Relaxed structures from a DFT study of the gas-phase oxygen transfer RhCp + N2O → RhOCp + N2

They can include metastable forms and fragments. Learned potentials proposed many of the starting structures.

A free molecule (5 C, 5 H, 1 O and 1 Rh atoms, singlet), relaxed in ωB97X-D3(BJ):
12
pbc="F F F"
Rh 0.438 1.269 -0.279
C -1.128 -0.141 -0.447
H -2.064 0.099 -0.949
C 0.045 -0.702 -1.055
H 0.164 -0.947 -2.11
C 1.029 -0.884 -0.036
H 2.044 -1.249 -0.191
C 0.49 -0.427 1.189
H 1.016 -0.38 2.141
C -0.837 0.044 0.947
H -1.512 0.467 1.69
O 0.316 2.851 -0.901

The products' complex (5 C, 5 H, 2 N, 1 O and 1 Rh atoms, triplet), relaxed in ωB97X-D3(BJ):
14
pbc="F F F"
Rh 0.493 0.755 -0.518
C -1.375 -0.426 -0.685
H -2.002 -0.358 -1.574
C -0.366 -1.392 -0.44
H -0.054 -2.186 -1.116
C 0.215 -1.084 0.828
H 1.043 -1.623 1.29
C -0.504 -0.005 1.425
H -0.317 0.431 2.405
C -1.459 0.439 0.473
H -2.161 1.262 0.599
N 3.619 1.038 -0.563
N 2.53 0.954 -0.56
O 0.336 2.195 -1.565

The reactants' complex (5 C, 5 H, 2 N, 1 O and 1 Rh atoms, triplet), relaxed in ωB97X-D3(BJ):
14
pbc="F F F"
Rh 0.169 -0.835 0.407
C 1.809 0.234 -0.617
H 2.822 -0.161 -0.686
C 0.762 0.046 -1.576
H 0.831 -0.539 -2.492
C -0.374 0.793 -1.142
H -1.329 0.86 -1.662
C -0.036 1.443 0.081
H -0.687 2.097 0.661
C 1.31 1.101 0.408
H 1.871 1.462 1.27
N -1.421 -1.769 1.321
N -2.364 -2.16 1.774
O -3.363 -2.572 2.252
